Relaxed surfaces of TeZn4Se2S (R3m)

Miller indices refer to the conventional cell with roughly a = 4.1 Å, c = 39.5 Å. A slab's termination, or an adsorbate's site, needn't be the most stable one. Unless it was free, the lattice is the bulk crystal's, which may come from another functional.

A (11-20) slab (6 S, 12 Se, 6 Te and 24 Zn atoms), relaxed in r2SCAN:
48
Lattice="7.0002 0 0 2.3334 13.1902 0 0 0 24.364" pbc="T T F"
Te 0.068 0.01 6.554
Se 2.337 3.472 7.045
Se 7.018 9.641 6.996
S 4.616 6.559 7.349
Zn 7.307 11.981 7.376
Zn 7.269 2.391 7.588
Zn 4.926 8.76 7.721
Zn 2.578 5.69 7.878
Zn 3.367 12.293 8.82
Te 3.452 0.023 9.028
Zn 3.448 2.667 9.053
Zn 8.073 8.965 9.09
Se 5.799 3.423 9.205
Zn 5.791 5.889 9.228
Se 3.382 9.846 9.191
S 8.075 6.629 9.338
Te 6.966 0.014 11.055
Se 2.317 3.453 11.146
Se 6.899 9.778 11.138
Zn 6.979 2.64 11.228
S 4.589 6.628 11.192
Zn 4.561 8.986 11.22
Zn 6.899 12.225 11.182
Zn 2.286 5.925 11.273
Zn 3.479 2.64 13.136
Zn 5.787 5.925 13.091
Zn 8.061 8.986 13.144
Se 5.817 3.453 13.218
S 8.089 6.628 13.172
Se 3.399 9.778 13.225
Zn 3.399 12.225 13.182
Te 3.466 0.014 13.309
S 4.575 6.629 15.026
Zn 2.291 5.889 15.136
Se 2.299 3.423 15.159
Se 6.882 9.846 15.173
Te 6.952 0.023 15.336
Zn 6.948 2.667 15.311
Zn 4.573 8.965 15.274
Zn 6.867 12.293 15.544
Zn 6.078 5.69 16.486
Zn 8.426 8.76 16.643
Zn 3.769 2.391 16.776
S 8.116 6.559 17.015
Zn 3.807 11.981 16.988
Se 5.837 3.472 17.319
Se 3.518 9.641 17.368
Te 3.568 0.01 17.81

A (1 0 -1 16) slab (6 S, 12 Se, 6 Te and 24 Zn atoms), relaxed in r2SCAN with the first 16 atoms held:
48
Lattice="4.0416 0 0 0 22.8572 0 0 0 24.6785" pbc="T T F"
Zn 0 7.24 11.17
Se 2.021 8.657 11.187
Zn 0 12.934 11.199
Te 2.021 2.862 11.301
S 2.021 14.269 11.331
Zn 0 18.476 11.442
Zn 0 1.3 11.489
Se 2.021 19.893 11.459
Zn 2.021 10.099 13.189
Se 0 11.515 13.206
Zn 2.021 15.792 13.219
Te 0 5.72 13.32
S 0 17.127 13.351
Zn 2.021 4.159 13.509
Zn 2.021 21.334 13.462
Se 0 22.751 13.479
Te 2.021 19.812 6.918
Se 2.021 3.021 7.075
S 2.021 8.862 7.324
Se 2.021 14.334 7.25
Zn 0 1.893 7.712
Zn 0 7.852 7.78
Zn 0 18.566 7.765
Zn 0 13.225 7.856
Zn 2.021 4.4 9.073
Se 0 5.844 9.141
Zn 2.021 10.192 9.222
Zn 2.021 21.067 9.236
S 0 11.486 9.346
Te 0 22.708 9.289
Zn 2.021 15.553 9.372
Se 0 16.959 9.505
Se 2.021 14.339 15.162
Zn 0 12.925 15.287
Zn 0 18.522 15.293
S 2.021 19.833 15.265
Te 2.021 8.706 15.443
Se 2.021 2.678 15.492
Zn 0 1.24 15.575
Zn 0 7.072 15.592
Zn 2.021 16.141 16.748
Zn 2.021 21.598 16.747
Zn 2.021 4.579 16.961
Zn 2.021 10.651 17.087
S 0 22.562 17.306
Se 0 17.249 17.378
Se 0 5.684 17.59
Te 0 12.008 17.764

A (11-23) slab (6 S, 12 Se, 6 Te and 24 Zn atoms), relaxed in r2SCAN with the first 18 atoms held:
48
Lattice="7.0002 0 0 -1.1667 13.3441 0 0 0 25.8461" pbc="T T F"
Te 5.834 12.738 10.726
Zn 0 1.997 11.125
Se 2.333 2.791 11.247
Zn 2.333 5.221 11.619
S 4.667 5.875 11.719
Zn 4.667 8.186 12.073
Se 0 8.981 12.195
Zn 0 11.389 12.564
Te 2.333 12.432 12.724
Zn 3.5 1.691 13.122
Se 5.834 2.485 13.244
Zn 5.834 4.915 13.616
S 1.167 5.569 13.717
Zn 1.167 7.88 14.071
Se 3.5 8.675 14.192
Zn 3.5 11.083 14.561
Te 5.834 12.126 14.721
Zn 0 1.385 15.12
Se 2.508 3.499 7.11
S 4.773 6.487 7.888
Zn 0.454 3.215 7.972
Se 0.097 9.555 8.056
Te 2.449 13.008 8.189
Zn 2.754 5.599 8.3
Zn 5.004 8.62 8.638
Zn 0.298 11.791 8.852
Zn 3.283 2.069 9.068
Se 5.675 3.079 9.356
Zn 5.825 5.556 9.734
S 1.156 6.206 9.822
Zn 1.136 8.587 10.053
Se 3.458 9.41 10.252
Zn 3.379 11.909 10.398
Se 2.364 2.153 15.208
Zn 2.362 4.591 15.585
S 4.634 5.34 15.561
Se -0.048 8.553 16.094
Zn 4.678 7.636 16.168
Zn 3.946 0.916 16.606
Zn 6.156 4.192 16.853
Te 2.375 11.731 16.858
Zn -0.166 10.999 16.961
Se 5.993 1.865 17.288
Zn 1.438 7.254 17.431
S 1.164 5.003 17.496
Se 3.543 7.912 18.272
Zn 3.992 10.268 18.385
Te -0.959 11.273 19.329
